Relaxed structures: P-1 In4Sn3O12(01-1) on P42/mnm ZnF2(110)

1 cell of In4Sn3O12(01-1) on 4 of ZnF2(110), with [100] along [001]; the film is strained by +4.7% and +1.4% in the plane and −3.4% along its normal. The learned potential PET-MAD placed the film on the substrate, for up to three pairs of terminations. DFT then relaxed up to 6 Å on each side of the interface, with the rest of the substrate held and the rest of the film rigid, and the same atoms of each slab alone.

The interface (96 F, 32 In, 96 O, 24 Sn and 48 Zn atoms), relaxed in r2SCAN+rVV10:
296
Lattice="-6.264 0 0 -3.132 -13.2454 0 0 0 56" pbc="T T F"
F -6.263 -6.624 7.079
F -3.131 -6.624 7.079
F -6.263 -0.001 7.079
F -3.131 -0.001 7.079
Zn -7.828 -13.242 8.216
Zn -4.696 -13.242 8.216
F -7.826 -11.156 8.235
F -4.694 -11.156 8.235
F -7.828 -8.704 8.247
F -4.696 -8.704 8.247
Zn -7.828 -6.62 8.216
Zn -4.696 -6.62 8.216
F -4.694 -4.533 8.235
F -1.562 -4.533 8.235
F -4.696 -2.081 8.247
F -1.564 -2.081 8.247
Zn -6.26 -9.931 8.45
Zn -3.128 -9.931 8.45
Zn -6.26 -3.308 8.45
Zn -3.128 -3.308 8.45
F -6.264 -13.237 9.651
F -3.132 -13.237 9.651
F -6.264 -6.614 9.651
F -3.132 -6.614 9.651
F -6.263 -9.938 10.415
F -3.131 -9.938 10.415
F -6.263 -3.315 10.415
F -3.131 -3.315 10.415
Zn -6.263 -6.623 11.647
Zn -3.131 -6.623 11.647
Zn -6.263 0 11.647
Zn -3.131 0 11.647
F -7.828 -11.937 11.695
F -4.696 -11.937 11.695
Zn -7.829 -9.935 11.728
Zn -4.697 -9.935 11.728
F -7.828 -7.932 11.692
F -4.696 -7.932 11.692
F -4.696 -5.315 11.695
F -1.564 -5.315 11.695
Zn -4.697 -3.313 11.728
Zn -1.565 -3.313 11.728
F -4.696 -1.31 11.692
F -1.564 -1.31 11.692
F -6.264 -9.934 12.994
F -3.132 -9.934 12.994
F -6.264 -3.311 12.994
F -3.132 -3.311 12.994
F -6.264 -6.623 13.694
F -3.132 -6.623 13.694
F -3.132 0 13.694
F 0 0 13.694
F -7.83 -11.24 14.999
F -4.698 -11.24 14.999
Zn -6.264 -9.934 14.999
Zn -3.132 -9.934 14.999
F -7.83 -8.628 14.999
F -4.698 -8.628 14.999
Zn -4.698 -6.623 14.999
Zn -1.566 -6.623 14.999
F -4.698 -4.617 14.999
F -1.566 -4.617 14.999
Zn -6.264 -3.311 14.999
Zn -3.132 -3.311 14.999
F -4.698 -2.005 14.999
F -1.566 -2.005 14.999
Zn -4.698 0 14.999
Zn -1.566 0 14.999
F -6.264 -6.623 16.305
F -3.132 -6.623 16.305
F -3.132 0 16.305
F 0 0 16.305
F -6.264 -9.934 17.005
F -3.132 -9.934 17.005
F -6.264 -3.311 17.005
F -3.132 -3.311 17.005
F -7.83 -11.94 18.311
F -4.698 -11.94 18.311
Zn -7.83 -9.934 18.311
Zn -4.698 -9.934 18.311
F -7.83 -7.929 18.311
F -4.698 -7.929 18.311
Zn -6.264 -6.623 18.311
Zn -3.132 -6.623 18.311
F -4.698 -5.317 18.311
F -1.566 -5.317 18.311
Zn -4.698 -3.311 18.311
Zn -1.566 -3.311 18.311
F -4.698 -1.306 18.311
F -1.566 -1.306 18.311
Zn -3.132 0 18.311
Zn 0 0 18.311
F -6.264 -9.934 19.617
F -3.132 -9.934 19.617
F -6.264 -3.311 19.617
F -3.132 -3.311 19.617
F -6.264 -6.623 20.316
F -3.132 -6.623 20.316
F -3.132 0 20.316
F 0 0 20.316
F -4.724 -8.612 21.538
F -4.717 -11.254 21.601
Zn -6.25 -9.934 21.619
Zn -3.157 -9.916 21.589
F -7.809 -8.638 21.63
Zn -6.269 -3.331 21.6
Zn -3.144 -3.308 21.585
F -4.719 -2.013 21.594
F -1.572 -2.033 21.585
Zn -1.584 -0.017 21.6
F -7.834 -11.241 21.678
Zn -7.792 -6.626 21.655
Zn -4.665 -6.636 21.7
F -4.686 -4.624 21.652
F -1.584 -4.614 21.653
Zn -4.704 -0.001 21.651
F -0.052 -0.115 22.874
F -3.043 -6.73 22.984
F -6.224 -6.52 22.991
F -3.122 -0.095 22.964
F -3.274 -9.795 23.535
F -6.254 -9.852 23.631
F -6.297 -3.335 23.619
F -3.209 -3.171 23.584
F -7.951 -12.047 24.521
Zn -7.978 -10.014 24.603
F -4.673 -7.791 24.736
F -1.597 -5.389 24.814
Zn -1.696 -3.342 24.802
Zn -3.234 -13.156 24.88
F -4.691 -11.804 24.877
Zn -4.773 -3.257 24.874
F -1.496 -1.32 24.935
Zn -6.259 -13.18 24.966
F -4.401 -5.19 25.01
Zn -2.948 -6.872 25.064
Zn -6.068 -6.337 25.099
F -4.864 -1.298 25.099
Zn -4.986 -9.692 25.232
F -7.385 -8.012 25.279
F -6.763 -10.617 26.04
F -3.081 -9.612 26.041
F -6.551 -3.775 26.152
F -3.238 -3.124 26.241
O -3.02 -0.077 26.892
O -2.806 -7.056 27.037
O -5.782 -6.25 27.105
O -5.304 -9.043 27.211
O -3.105 -11.854 27.293
O -6.184 -1.721 27.564
In -7.072 -7.845 27.663
In -7.214 -11.616 27.823
Sn -3.981 -5.716 27.945
In -4.129 -1.746 27.863
Sn -3.86 -10.072 28.047
Sn -6.927 -3.5 28.207
In -1.184 -0.133 28.161
O -4.857 -3.911 28.422
O -2.025 -4.959 28.545
O -8.101 -9.744 28.564
O -2.251 -2.125 28.692
O -5.255 -11.437 28.854
O -7.677 -13.216 28.989
O -7.107 -7.564 29.767
O -4.16 -6.129 29.906
O -3.993 -9.209 29.992
O -6.81 -3.424 30.255
O -0.825 -0.461 30.31
In -1.871 -5.801 30.599
Sn -8.293 -9.286 30.705
O -4.189 -2.008 30.713
Sn -2.114 -2.132 30.761
Sn -5.074 -0.086 30.849
In -4.912 -11.34 30.944
In -4.907 -4.095 30.879
In -5.233 -7.69 30.98
O -2.688 -11.294 31.072
O -6.418 -9.678 31.36
O -6.315 -12.809 31.483
O -2.845 -4.158 31.512
O -2.594 -7.531 31.72
O -6.212 -5.821 31.77
O -1.832 -1.905 32.704
O -5.442 -0.213 32.787
O -5.217 -3.623 33.027
O -4.789 -11.245 33.113
O -4.966 -8.104 33.097
O -8.517 -9.645 33.325
In -2.849 -0.062 33.493
In -6.318 -9.697 33.55
Sn -2.902 -11.651 33.731
Sn -3.043 -7.688 33.709
In -3.154 -3.649 33.671
Sn -6.013 -5.561 33.795
In -6.207 -1.935 33.875
O -3.903 -5.773 34.032
O -7.338 -7.144 34.253
O -1.236 -4.16 34.349
O -7.175 -11.776 34.43
O -3.822 -1.688 34.524
O -0.966 -0.105 34.62
O -6.13 -9.535 35.602
O -3.269 -7.953 35.702
O -3.05 -11.108 35.793
O -5.858 -5.479 35.874
O -6.022 -2.495 35.971
O -3.192 -3.866 36.196
In -7.154 -7.706 36.35
Sn -1.082 -4.08 36.427
Sn -7.326 -11.234 36.493
Sn -4.055 -1.953 36.517
In -3.942 -5.991 36.554
In -3.909 -13.189 36.673
In -4.248 -9.579 36.729
O -7.974 -13.24 36.9
O -5.436 -11.639 37.11
O -2.133 -1.531 37.127
O -1.88 -6.018 37.199
O -7.914 -9.428 37.44
O -5.262 -7.734 37.517
O -7.072 -3.833 38.408
O -4.418 -2.141 38.492
O -4.193 -5.551 38.732
O -3.765 -13.173 38.817
O -3.942 -10.032 38.801
O -7.492 -11.573 39.03
In -1.824 -1.99 39.198
In -5.294 -11.625 39.255
Sn -8.282 -9.616 39.414
In -2.13 -5.577 39.375
Sn -5.009 -0.334 39.435
Sn -4.989 -7.49 39.499
In -5.183 -3.863 39.579
O -2.878 -7.701 39.736
O -6.314 -9.072 39.958
O -6.476 -6.089 40.053
O -3.019 -0.459 40.135
O -2.797 -3.616 40.229
O -6.206 -2.033 40.325
O -5.106 -11.463 41.307
O -8.509 -9.881 41.406
O -8.29 -13.037 41.498
O -4.834 -7.407 41.579
O -4.998 -4.424 41.676
O -2.167 -5.795 41.9
In -6.13 -9.634 42.054
Sn -6.321 -6.008 42.132
Sn -6.301 -13.162 42.197
Sn -3.031 -3.881 42.221
In -2.917 -7.919 42.258
In -3.224 -11.507 42.434
In -6.017 -1.872 42.377
O -3.818 -1.922 42.605
O -1.108 -3.459 42.832
O -1.28 -0.322 42.814
O -7.119 -7.946 42.903
O -6.889 -11.357 43.145
O -4.238 -9.662 43.222
O -6.144 -5.753 44.124
O -3.505 -4.055 44.173
O -3.226 -7.464 44.443
O -2.894 -11.97 44.499
O -5.902 -1.863 44.511
O -3.339 -0.238 44.663
In -7.11 -3.89 44.897
In -1.137 -0.29 44.968
Sn -7.229 -11.535 45.1
In -7.451 -7.436 45.083
Sn -4.007 -2.233 45.102
Sn -4.005 -9.392 45.213
In -4.237 -5.77 45.322
O -8.145 -9.614 45.489
O -5.295 -10.922 45.71
O -5.505 -7.905 45.708
O -1.994 -5.476 45.908
O -2.042 -2.386 45.851
O -5.288 -4.035 46.047
O -1.119 -0.116 47.015
O -7.399 -11.832 47.066
O -4.284 -1.708 47.08
O -3.791 -9.084 47.269
O -7.482 -7.493 47.635
O -4.098 -6.309 47.635
Sn -5.443 -7.932 47.744
In -8.234 -9.957 47.839
In -5.239 -11.639 47.927
Sn -2.103 -5.556 47.922
Sn -2.242 -1.74 47.914
In -5.272 -3.591 48.092
In -5.375 -0.119 48.148
O -3.077 -3.73 48.371
O -6.206 -9.709 48.478
O -3.221 -11.491 48.727
O -6.626 -5.066 48.691
O -6.572 -1.985 48.658
O -3.122 -0.184 48.904

The strained slab of P-1 In4Sn3O12(01-1) alone (32 In, 96 O and 24 Sn atoms), relaxed in r2SCAN+rVV10:
152
Lattice="-6.264 0 0 -3.132 -13.2454 0 0 0 35.84" pbc="T T F"
O -2.946 -11.367 6.979
O -5.761 -9.586 7.237
O -5.694 -6.519 7.209
O -2.85 -0.063 7.166
O -6.122 -1.853 7.42
O -2.992 -7.84 7.521
In -6.958 -11.444 7.749
In -7.066 -7.977 7.794
In -3.965 -13.175 7.967
Sn -3.829 -9.828 7.981
Sn -3.965 -6.006 7.971
In -4.097 -1.597 8.055
O -1.966 -5.253 8.232
O -4.862 -4.083 8.248
Sn -6.888 -3.627 8.15
O -2.277 -2.478 8.614
O -8.071 -12.969 8.824
O -8.042 -9.864 8.82
O -4.94 -11.454 8.875
O -7.045 -7.527 9.833
O -4.03 -9.176 10.03
O -4.074 -6.096 9.977
O -6.823 -3.648 10.178
O -0.775 -0.649 10.183
O -4.186 -1.947 10.395
In -1.835 -5.802 10.57
Sn -2.067 -2.178 10.672
Sn -8.33 -9.335 10.787
In -4.883 -4.13 10.813
Sn -5.109 -0.032 10.787
In -4.934 -11.276 10.919
In -5.232 -7.675 10.986
O -2.727 -11.325 11.226
O -6.316 -12.834 11.382
O -6.434 -9.704 11.371
O -2.841 -4.105 11.442
O -2.56 -7.521 11.713
O -6.196 -5.81 11.759
O -1.832 -1.904 12.659
O -5.441 -0.212 12.743
O -5.217 -3.622 12.983
O -4.789 -11.244 13.069
O -4.966 -8.103 13.053
O -8.516 -9.644 13.281
In -2.848 -0.061 13.449
In -6.318 -9.697 13.506
In -3.153 -3.648 13.626
Sn -2.901 -11.65 13.686
Sn -3.042 -7.687 13.665
Sn -6.013 -5.561 13.751
In -6.207 -1.934 13.83
O -3.902 -5.772 13.988
O -7.338 -7.143 14.209
O -1.236 -4.16 14.304
O -7.175 -11.775 14.386
O -3.821 -1.687 14.48
O -0.966 -0.104 14.576
O -6.13 -9.534 15.558
O -3.05 -11.108 15.749
O -3.269 -7.952 15.657
O -5.858 -5.478 15.83
O -6.022 -2.495 15.927
O -3.191 -3.866 16.151
In -7.154 -7.705 16.306
Sn -7.325 -11.233 16.449
Sn -1.081 -4.08 16.383
In -3.941 -5.991 16.51
Sn -4.055 -1.952 16.472
In -3.909 -13.188 16.628
In -4.248 -9.578 16.685
O -7.974 -13.239 16.856
O -5.436 -11.638 17.066
O -2.132 -1.53 17.083
O -1.879 -6.017 17.154
O -7.914 -9.428 17.396
O -5.262 -7.733 17.473
O -7.072 -3.833 18.364
O -4.417 -2.14 18.447
O -4.192 -5.55 18.687
O -3.765 -13.172 18.773
O -3.941 -10.031 18.757
O -7.492 -11.572 18.985
In -5.294 -11.625 19.21
In -1.824 -1.989 19.153
In -2.129 -5.577 19.331
Sn -8.282 -9.615 19.369
Sn -5.009 -0.333 19.391
Sn -4.989 -7.489 19.455
In -5.182 -3.862 19.535
O -2.878 -7.7 19.692
O -6.313 -9.071 19.913
O -6.475 -6.088 20.009
O -3.019 -0.458 20.09
O -2.797 -3.616 20.184
O -6.205 -2.033 20.28
O -5.105 -11.462 21.262
O -8.508 -9.88 21.362
O -8.289 -13.036 21.453
O -4.834 -7.406 21.535
O -4.997 -4.423 21.631
O -2.167 -5.794 21.856
In -6.129 -9.634 22.01
Sn -6.321 -6.008 22.087
Sn -6.301 -13.161 22.153
In -2.917 -7.919 22.214
Sn -3.03 -3.881 22.177
In -6.016 -1.871 22.333
In -3.224 -11.506 22.389
O -3.817 -1.922 22.56
O -1.108 -3.458 22.787
O -1.28 -0.321 22.77
O -7.119 -7.945 22.859
O -6.889 -11.356 23.101
O -4.237 -9.661 23.177
O -6.143 -5.753 24.08
O -3.504 -4.054 24.129
O -3.225 -7.463 24.399
O -2.893 -11.969 24.455
O -5.901 -1.862 24.466
O -3.339 -0.238 24.618
In -7.11 -3.89 24.853
In -1.137 -0.289 24.924
In -7.45 -7.435 25.039
Sn -7.228 -11.534 25.055
Sn -4.007 -2.233 25.058
Sn -4.005 -9.391 25.168
In -4.236 -5.77 25.277
O -8.144 -9.614 25.445
O -5.294 -10.921 25.666
O -5.505 -7.904 25.663
O -2.042 -2.386 25.807
O -1.993 -5.475 25.864
O -5.287 -4.034 26.003
O -7.399 -11.831 27.022
O -4.284 -1.707 27.036
O -1.119 -0.115 26.97
O -3.791 -9.083 27.224
O -7.482 -7.492 27.591
O -4.097 -6.308 27.59
Sn -5.443 -7.932 27.7
In -8.233 -9.956 27.795
In -5.238 -11.638 27.883
Sn -2.102 -5.555 27.877
Sn -2.241 -1.739 27.87
In -5.272 -3.59 28.048
In -5.375 -0.118 28.104
O -3.076 -3.729 28.327
O -6.206 -9.708 28.433
O -6.625 -5.066 28.646
O -6.571 -1.985 28.614
O -3.22 -11.49 28.682
O -3.122 -0.183 28.86

The interface (96 F, 32 In, 96 O, 24 Sn and 48 Zn atoms), relaxed in r2SCAN+rVV10:
296
Lattice="-6.264 0 0 -3.132 -13.2454 0 0 0 56" pbc="T T F"
F -6.263 -6.624 7.142
F -3.131 -6.624 7.142
F -6.263 -0.001 7.142
F -3.131 -0.001 7.142
Zn -7.828 -13.242 8.28
Zn -4.696 -13.242 8.28
F -7.826 -11.156 8.298
F -4.694 -11.156 8.298
F -7.828 -8.704 8.311
F -4.696 -8.704 8.311
Zn -7.828 -6.62 8.28
Zn -4.696 -6.62 8.28
F -4.694 -4.533 8.298
F -1.562 -4.533 8.298
F -4.696 -2.081 8.311
F -1.564 -2.081 8.311
Zn -6.26 -9.931 8.514
Zn -3.128 -9.931 8.514
Zn -6.26 -3.308 8.514
Zn -3.128 -3.308 8.514
F -6.264 -13.237 9.714
F -3.132 -13.237 9.714
F -6.264 -6.614 9.714
F -3.132 -6.614 9.714
F -6.263 -9.938 10.478
F -3.131 -9.938 10.478
F -6.263 -3.315 10.478
F -3.131 -3.315 10.478
Zn -6.263 -6.623 11.711
Zn -3.131 -6.623 11.711
Zn -6.263 0 11.711
Zn -3.131 0 11.711
F -7.828 -11.937 11.758
F -4.696 -11.937 11.758
Zn -7.829 -9.935 11.792
Zn -4.697 -9.935 11.792
F -7.828 -7.932 11.755
F -4.696 -7.932 11.755
F -4.696 -5.315 11.758
F -1.564 -5.315 11.758
Zn -4.697 -3.313 11.792
Zn -1.565 -3.313 11.792
F -4.696 -1.31 11.755
F -1.564 -1.31 11.755
F -6.264 -9.934 13.058
F -3.132 -9.934 13.058
F -6.264 -3.311 13.058
F -3.132 -3.311 13.058
F -6.264 -6.623 13.757
F -3.132 -6.623 13.757
F -3.132 0 13.757
F 0 0 13.757
F -7.83 -11.24 15.063
F -4.698 -11.24 15.063
Zn -6.264 -9.934 15.063
Zn -3.132 -9.934 15.063
F -7.83 -8.628 15.063
F -4.698 -8.628 15.063
Zn -4.698 -6.623 15.063
Zn -1.566 -6.623 15.063
F -4.698 -4.617 15.063
F -1.566 -4.617 15.063
Zn -6.264 -3.311 15.063
Zn -3.132 -3.311 15.063
F -4.698 -2.005 15.063
F -1.566 -2.005 15.063
Zn -4.698 0 15.063
Zn -1.566 0 15.063
F -6.264 -6.623 16.369
F -3.132 -6.623 16.369
F -3.132 0 16.369
F 0 0 16.369
F -6.264 -9.934 17.068
F -3.132 -9.934 17.068
F -6.264 -3.311 17.068
F -3.132 -3.311 17.068
F -7.83 -11.94 18.374
F -4.698 -11.94 18.374
Zn -7.83 -9.934 18.374
Zn -4.698 -9.934 18.374
F -7.83 -7.929 18.374
F -4.698 -7.929 18.374
Zn -6.264 -6.623 18.374
Zn -3.132 -6.623 18.374
F -4.698 -5.317 18.374
F -1.566 -5.317 18.374
Zn -4.698 -3.311 18.374
Zn -1.566 -3.311 18.374
F -4.698 -1.306 18.374
F -1.566 -1.306 18.374
Zn -3.132 0 18.374
Zn 0 0 18.374
F -6.264 -9.934 19.68
F -3.132 -9.934 19.68
F -6.264 -3.311 19.68
F -3.132 -3.311 19.68
F -6.264 -6.623 20.38
F -3.132 -6.623 20.38
F -3.132 0 20.38
F 0 0 20.38
Zn -3.168 -9.916 21.627
F -4.741 -8.594 21.588
Zn -6.258 -3.336 21.642
Zn -3.141 -3.309 21.646
F -7.841 -11.227 21.735
F -4.73 -11.24 21.661
Zn -6.258 -9.933 21.663
F -7.81 -8.614 21.672
Zn -7.788 -6.62 21.723
F -4.67 -4.639 21.676
F -1.583 -4.628 21.713
F -1.571 -2.06 21.694
F -4.708 -2.025 21.68
Zn -1.578 -0.017 21.671
Zn -4.665 -6.635 21.752
Zn -4.739 0.001 21.772
F -3.116 -0.171 22.993
F -0.095 -0.081 22.974
F -3.042 -6.707 23.076
F -6.196 -6.47 23.114
F -3.289 -9.704 23.544
F -6.232 -3.43 23.632
F -6.289 -9.776 23.666
F -3.212 -3.358 23.678
F -7.912 -12.056 24.431
Zn -8.018 -10.09 24.596
F -4.684 -7.75 24.845
Zn -1.629 -3.313 24.807
F -4.786 -11.806 24.865
F -1.606 -5.436 24.968
Zn -4.753 -3.224 24.96
F -4.865 -1.267 24.992
F -1.432 -1.327 25.014
Zn -3.132 -0.023 24.98
Zn -2.887 -6.991 25.13
Zn -3.204 -13.023 25.156
Zn -6.064 -6.321 25.2
Zn -5.067 -9.7 25.258
F -7.369 -8.068 25.387
F -4.203 -5.264 25.596
F -6.794 -10.691 26.04
F -3.179 -9.701 25.982
F -6.399 -3.827 26.028
F -3.241 -2.969 26.274
O -3.096 -0.205 26.925
O -3.078 -12.098 27.087
O -5.448 -9.04 27.239
O -2.768 -7.296 27.168
O -5.91 -6.325 27.227
O -6.031 -1.797 27.545
Sn -7.086 -7.973 27.744
In -7.241 -11.706 27.805
Sn -3.952 -5.766 27.879
In -3.87 -10.12 28.018
Sn -4.107 -1.838 28.031
In -6.895 -3.691 28.114
In -1.142 -0.26 28.131
O -4.713 -3.927 28.396
O -8.047 -9.808 28.499
O -2.104 -5.102 28.541
O -2.215 -2.159 28.591
O -5.236 -11.605 28.901
O -4.497 -0.052 29.027
O -7.01 -7.634 29.743
O -4.29 -6.094 29.845
O -4.101 -9.431 30.119
O -6.798 -3.766 30.272
O -0.773 -0.556 30.264
O -4.301 -2.206 30.454
In -1.747 -5.822 30.558
In -2.07 -2.227 30.697
In -8.317 -9.393 30.771
Sn -4.915 -4.225 30.834
Sn -4.922 -11.373 30.917
Sn -5.113 -0.222 30.87
In -5.125 -7.746 30.963
O -2.803 -11.521 31.134
O -6.278 -12.88 31.428
O -6.393 -9.892 31.436
O -2.703 -7.458 31.639
O -2.957 -4.331 31.558
O -6.094 -5.894 31.705
O -1.932 -2.049 32.72
O -5.335 -0.466 32.82
O -5.116 -3.622 32.911
O -4.793 -11.238 32.992
O -4.956 -8.255 33.089
O -8.39 -9.625 33.313
Sn -6.28 -9.839 33.545
In -2.956 -0.22 33.468
Sn -2.989 -7.712 33.634
Sn -3.128 -3.747 33.611
In -2.876 -11.75 33.672
In -5.976 -5.702 33.791
In -6.315 -2.092 33.847
O -3.776 -5.753 34.018
O -7.331 -7.29 34.245
O -1.239 -4.152 34.228
O -7.078 -11.777 34.316
O -3.716 -1.942 34.558
O -1.064 -0.247 34.635
O -6.006 -9.592 35.526
O -3.352 -7.9 35.609
O -3.127 -11.31 35.849
O -5.831 -5.686 35.935
O -6.008 -2.546 35.919
O -3.295 -4.087 36.147
In -7.023 -7.749 36.316
In -1.096 -4.139 36.373
In -7.328 -11.336 36.493
Sn -4.084 -2.129 36.532
Sn -3.943 -6.093 36.553
Sn -0.791 -0.003 36.617
In -4.117 -9.622 36.697
O -4.944 -0.214 36.854
O -2.116 -1.586 37.076
O -5.41 -11.848 37.171
O -7.996 -9.375 37.347
O -1.953 -6.218 37.253
O -5.14 -7.792 37.443
O -7.172 -3.977 38.425
O -4.311 -2.394 38.524
O -4.092 -5.55 38.616
O -3.768 -13.166 38.697
O -3.932 -10.183 38.793
O -7.365 -11.553 39.018
Sn -5.255 -11.768 39.25
In -1.932 -2.148 39.172
Sn -8.229 -9.64 39.339
Sn -2.103 -5.675 39.315
In -4.983 -0.433 39.376
In -4.951 -7.631 39.495
In -5.29 -4.021 39.551
O -2.752 -7.681 39.723
O -6.307 -9.218 39.95
O -6.478 -6.08 39.932
O -2.922 -0.46 40.021
O -2.692 -3.87 40.263
O -6.304 -2.176 40.34
O -4.982 -11.521 41.231
O -2.327 -9.828 41.314
O -8.367 -13.238 41.554
O -4.807 -7.615 41.64
O -4.983 -4.474 41.624
O -2.27 -6.015 41.852
In -5.998 -9.677 42.02
In -6.336 -6.067 42.077
Sn -3.06 -4.058 42.236
In -3.171 -0.019 42.198
Sn -2.919 -8.021 42.258
Sn -6.031 -1.931 42.322
In -3.092 -11.55 42.401
O -3.92 -2.143 42.559
O -1.091 -3.514 42.78
O -1.254 -0.53 42.876
O -7.193 -8.146 42.957
O -6.971 -11.303 43.051
O -4.115 -9.72 43.147
O -6.234 -5.902 44.141
O -3.311 -4.319 44.231
O -3.143 -7.468 44.307
O -5.877 -1.816 44.385
O -2.907 -12.065 44.468
O -3.192 -0.216 44.662
In -0.969 -4.069 44.873
Sn -1.085 -0.414 44.949
Sn -7.18 -11.571 45.026
Sn -7.407 -7.537 44.966
In -3.95 -2.326 45.031
In -4.009 -9.508 45.233
In -4.309 -5.933 45.356
O -8.018 -9.495 45.575
O -5.322 -11.079 45.716
O -5.564 -7.91 45.711
O -1.89 -2.371 45.739
O -1.853 -5.806 45.967
O -5.358 -4.125 45.991
O -7.664 -11.798 46.915
O -0.899 -0.127 46.918
O -4.274 -1.901 47.121
O -3.827 -9.38 47.379
O -4.076 -6.444 47.522
Sn -8.242 -10.032 47.848
In -5.082 -11.638 47.88
In -5.496 -8.023 47.857
In -2.163 -1.804 47.899
Sn -2.142 -5.772 47.973
Sn -5.245 -3.624 47.952
O -7.637 -7.698 48.068
In -5.228 -0.18 48.12
O -3.19 -3.982 48.361
O -6.314 -9.936 48.468
O -6.585 -5.063 48.499
O -6.413 -2.102 48.666
O -3.067 -0.059 48.716
O -3.086 -11.538 48.833

The strained slab of P-1 In4Sn3O12(01-1) alone (32 In, 96 O and 24 Sn atoms), relaxed in r2SCAN+rVV10:
152
Lattice="-6.264 0 0 -3.132 -13.2454 0 0 0 35.84" pbc="T T F"
O -2.967 -0.224 7.021
O -2.979 -11.707 7.139
O -5.906 -9.679 7.195
O -5.702 -6.751 7.379
O -5.982 -1.826 7.402
O -2.842 -7.784 7.504
In -7.088 -11.584 7.738
O -4.684 -4.09 7.774
Sn -7.066 -8.156 7.92
Sn -3.9 -5.994 7.889
In -3.889 -9.971 7.966
In -6.809 -3.744 8
Sn -4.066 -1.719 8.027
In -0.966 -0.125 7.974
O -1.967 -5.321 8.336
O -2.222 -2.387 8.475
O -8.039 -9.877 8.748
O -5.151 -11.643 8.939
O -7.762 -13.203 8.954
O -6.946 -7.645 9.871
O -4.195 -5.96 9.887
O -4.165 -9.397 10.116
O -6.737 -3.846 10.139
O -0.723 -0.687 10.138
O -4.298 -2.266 10.277
In -1.729 -5.832 10.502
In -2.032 -2.26 10.62
In -8.367 -9.442 10.832
Sn -5.135 -0.192 10.832
Sn -4.965 -11.352 10.904
Sn -4.9 -4.231 10.888
In -5.073 -7.692 10.982
O -2.861 -11.552 11.192
O -6.274 -12.941 11.386
O -6.44 -9.962 11.469
O -2.902 -4.3 11.55
O -2.738 -7.444 11.625
O -6.073 -5.861 11.709
O -1.933 -2.047 12.704
O -5.336 -0.465 12.804
O -5.117 -3.621 12.896
O -4.793 -11.237 12.976
O -4.957 -8.254 13.073
O -8.391 -9.624 13.298
Sn -6.28 -9.838 13.529
In -2.957 -0.219 13.452
Sn -2.99 -7.711 13.619
Sn -3.128 -3.746 13.595
In -2.876 -11.749 13.656
In -5.976 -5.701 13.775
In -6.315 -2.091 13.831
O -3.777 -5.752 14.002
O -7.332 -7.289 14.229
O -1.239 -4.151 14.212
O -7.079 -11.776 14.301
O -3.717 -1.941 14.542
O -1.065 -0.246 14.619
O -6.007 -9.591 15.51
O -3.352 -7.899 15.594
O -3.127 -11.309 15.834
O -5.832 -5.685 15.919
O -6.008 -2.545 15.903
O -3.295 -4.086 16.132
In -7.023 -7.748 16.3
In -1.097 -4.138 16.357
In -7.328 -11.335 16.477
Sn -3.944 -6.092 16.537
Sn -4.085 -2.128 16.516
Sn -0.792 -0.002 16.602
In -4.117 -9.621 16.681
O -4.945 -0.214 16.839
O -2.116 -1.585 17.06
O -5.411 -11.847 17.155
O -1.954 -6.217 17.237
O -7.996 -9.374 17.331
O -5.14 -7.791 17.427
O -7.172 -3.976 18.409
O -4.311 -2.393 18.508
O -4.093 -5.549 18.6
O -3.769 -13.165 18.681
O -3.933 -10.182 18.778
O -7.366 -11.552 19.002
Sn -5.256 -11.767 19.234
In -1.933 -2.147 19.157
Sn -8.23 -9.639 19.323
Sn -2.104 -5.674 19.3
In -4.984 -0.432 19.361
In -4.952 -7.63 19.479
In -5.291 -4.019 19.536
O -2.753 -7.68 19.707
O -6.307 -9.217 19.934
O -6.479 -6.079 19.916
O -2.922 -0.459 20.005
O -2.692 -3.869 20.247
O -6.305 -2.175 20.324
O -4.982 -11.52 21.215
O -2.328 -9.827 21.298
O -8.367 -13.237 21.538
O -4.808 -7.614 21.624
O -4.984 -4.473 21.608
O -2.271 -6.014 21.836
In -5.999 -9.676 22.004
In -6.336 -6.066 22.061
Sn -2.92 -8.02 22.242
Sn -3.061 -4.057 22.22
In -3.172 -0.018 22.182
Sn -6.031 -1.93 22.306
In -3.093 -11.549 22.386
O -3.921 -2.142 22.543
O -1.092 -3.513 22.764
O -7.193 -8.145 22.941
O -1.254 -0.529 22.86
O -6.972 -11.303 23.035
O -4.116 -9.72 23.131
O -6.235 -5.901 24.125
O -3.311 -4.318 24.215
O -3.144 -7.467 24.291
O -5.877 -1.815 24.37
O -2.908 -12.064 24.452
O -3.192 -0.215 24.646
In -0.97 -4.068 24.857
Sn -1.086 -0.413 24.933
Sn -7.181 -11.57 25.01
Sn -7.408 -7.536 24.951
In -3.95 -2.325 25.015
In -4.01 -9.507 25.217
In -4.309 -5.932 25.34
O -8.018 -9.494 25.559
O -5.323 -11.078 25.7
O -5.565 -7.909 25.695
O -1.891 -2.37 25.723
O -1.853 -5.805 25.951
O -5.359 -4.124 25.975
O -7.665 -11.797 26.899
O -0.899 -0.126 26.902
O -4.274 -1.9 27.105
O -3.828 -9.379 27.363
O -4.076 -6.443 27.506
Sn -8.242 -10.031 27.833
In -5.496 -8.022 27.841
In -5.082 -11.637 27.865
Sn -5.246 -3.623 27.936
In -2.163 -1.803 27.883
Sn -2.143 -5.771 27.957
O -7.638 -7.697 28.052
In -5.229 -0.179 28.104
O -3.191 -3.981 28.345
O -6.315 -9.935 28.453
O -6.586 -5.062 28.484
O -6.414 -2.101 28.65
O -3.068 -0.058 28.7
O -3.087 -11.537 28.817
